Relaxed point defects in C3S2 (Cmce)

Each is one defect in a periodic cell, named by the atoms that it adds and removes. Nearby atoms may have rearranged, and its site needn't be the most stable one. Unless it was free, the lattice is the bulk crystal's, which may come from another functional.

B in place of one C atom (BC35S24, charge +1), loosely relaxed in HSE06:
60
Lattice="9.1971 -2.5712 0 0 10.285 0 3.0657 -2.5712 12.9996" pbc="T T T"
C 3.032 7.694 0.045
C 0.039 5.175 0.076
B 8.68 -1.707 0.406
C 6.115 0.407 0.36
C 3.206 3.173 0.773
C 6.051 5.872 0.878
C 9.175 3.491 0.989
C 3.024 8.554 0.984
C 6.025 1.332 1.279
S 9.307 -1.003 1.703
S 3.228 4.17 1.945
S 3.004 -0.693 2.122
S 9.094 4.554 2.101
S 6.006 6.868 2.056
S 5.979 2.353 2.388
S 6.094 -0.67 4.269
S 9.127 1.787 4.257
S 3.042 6.877 4.274
S 9.34 7.066 4.462
S 3.121 1.924 4.585
S 6.288 4.602 4.735
C 6.099 -1.684 5.43
C 9.114 0.794 5.437
C 2.98 5.909 5.471
C 9.351 6.061 5.629
C 3.161 0.851 5.692
C 6.242 3.483 5.801
C 6.102 -2.534 6.376
C 9.118 -0.035 6.402
C 2.931 5.104 6.456
C 3.182 -0.037 6.602
C 9.346 5.231 6.595
C 6.208 2.567 6.681
C 9.16 -0.905 7.329
C 6.081 6.872 7.295
C 2.918 4.287 7.428
C 3.193 -0.905 7.531
C 6.199 1.664 7.579
C 9.288 4.448 7.592
S 6.052 5.797 8.4
S 9.224 -1.962 8.451
S 2.91 3.296 8.612
S 3.223 -1.953 8.661
S 6.197 0.585 8.677
S 9.205 3.501 8.81
S 9.291 0.636 10.786
S 6.542 -2.261 10.876
S 6.172 3.3 10.901
S 3.251 0.731 10.98
S 3.176 5.666 11.031
S 9.618 5.989 11.522
C 11.695 4.306 11.646
C 6.402 -1.162 11.945
C 9.219 1.639 11.952
C 3.17 1.756 12.131
C 6.132 4.291 12.082
C 11.132 5.375 12.197
C 9.291 -3.067 12.52
C 6.323 -0.259 12.837
C 9.164 2.482 12.906

B in place of one C atom (BC35S24, atomic moments summing to 0.6 μB), loosely relaxed in HSE06:
60
Lattice="9.1971 -2.5712 0 0 10.285 0 3.0657 -2.5712 12.9996" pbc="T T T"
C 6.111 0.028 0.039
C 9.19 2.597 0.004
B 9.206 -1.701 0.936
C 3.066 3.457 0.914
C 9.175 3.486 0.915
C 6.124 6.014 0.898
C 3.025 8.566 0.883
C 6.092 0.902 0.964
S 2.968 -0.668 2.009
S 3.049 4.511 2.041
S 9.156 4.556 2.029
S 6.128 7.078 2.017
S 9.205 -0.603 2.133
S 6.069 1.951 2.092
S 3.056 1.906 4.428
S 6.16 -0.636 4.458
S 9.257 2.027 4.51
S 6.187 4.513 4.462
S 3.138 7.066 4.473
S 9.17 7.055 4.473
C 6.143 -1.688 5.586
C 3.043 0.857 5.559
C 9.215 0.946 5.61
C 6.157 3.454 5.585
C 3.121 6.006 5.596
C 9.215 6.016 5.615
C 6.133 -2.568 6.504
C 3.033 -0.016 6.485
C 9.181 0.043 6.508
C 6.135 2.575 6.504
C 3.1 5.122 6.511
C 9.246 5.151 6.549
C 3.063 -0.867 7.429
C 9.162 -0.848 7.413
C 6.112 1.694 7.422
C 3.068 4.223 7.41
C 6.132 6.834 7.419
C 9.241 4.276 7.472
S 9.144 -1.921 8.527
S 6.082 0.634 8.544
S 3.026 3.141 8.512
S 6.13 5.773 8.542
S 3.114 -1.887 8.588
S 9.229 3.222 8.602
S 2.999 5.686 10.814
S 6.172 -1.924 10.945
S 6.167 3.192 10.91
S 3.093 0.619 10.998
S 9.191 0.604 10.954
S 9.229 5.832 10.972
C 6.143 4.247 12.035
C 3.028 6.754 11.97
C 9.197 -3.41 12.109
C 6.155 -0.869 12.072
C 3.073 1.701 12.101
C 9.187 1.671 12.071
C 3.06 7.613 12.886
C 6.142 0.008 12.993
C 9.189 2.559 12.982
C 6.122 5.124 12.957

B in place of one C atom (BC35S24, charge -1), loosely relaxed in HSE06:
60
Lattice="9.1971 -2.5712 0 0 10.285 0 3.0657 -2.5712 12.9996" pbc="T T T"
C 3.044 2.563 0.009
C 9.195 2.57 0.006
C 6.106 0.861 0.917
C 3.044 3.442 0.927
C 9.181 3.455 0.918
C 6.16 6.028 0.895
C 3.015 8.6 0.913
B 9.185 -1.712 0.979
S 2.983 -0.638 2.042
S 6.064 1.916 2.042
S 3.051 4.503 2.045
S 9.161 4.516 2.036
S 6.146 7.079 2.02
S 9.15 -0.632 2.22
S 6.233 -0.668 4.43
S 6.178 4.496 4.448
S 9.243 7.07 4.442
S 3.082 1.901 4.451
S 9.259 1.986 4.509
S 3.129 7.071 4.457
C 6.172 -1.704 5.572
C 3.081 0.859 5.586
C 9.226 0.918 5.613
C 6.15 3.447 5.577
C 3.101 6.019 5.587
C 9.218 6.023 5.572
C 6.13 -2.572 6.501
C 3.069 -0.012 6.512
C 9.196 0.02 6.516
C 6.128 2.573 6.5
C 3.074 5.143 6.506
C 9.195 5.151 6.499
C 3.046 -0.878 7.444
C 9.169 -0.866 7.425
C 6.107 1.698 7.423
C 3.046 4.262 7.425
C 9.182 4.278 7.423
C 6.09 6.844 7.43
S 9.14 -1.931 8.543
S 3.016 3.206 8.543
S 3.019 -1.919 8.58
S 6.081 0.649 8.551
S 9.18 3.234 8.555
S 6.032 5.809 8.571
S 3.099 5.779 10.767
S 9.204 0.628 10.949
S 6.197 3.219 10.949
S 9.253 5.778 10.943
S 6.131 -1.934 10.96
S 3.097 0.621 10.979
C 3.083 6.82 11.981
C 9.222 -3.457 12.069
C 6.115 -0.885 12.087
C 3.078 1.686 12.093
C 9.223 1.696 12.06
C 6.14 4.281 12.067
C 3.076 7.641 12.921
C 9.197 -2.582 12.993
C 9.227 2.577 12.975
C 6.108 5.155 12.988
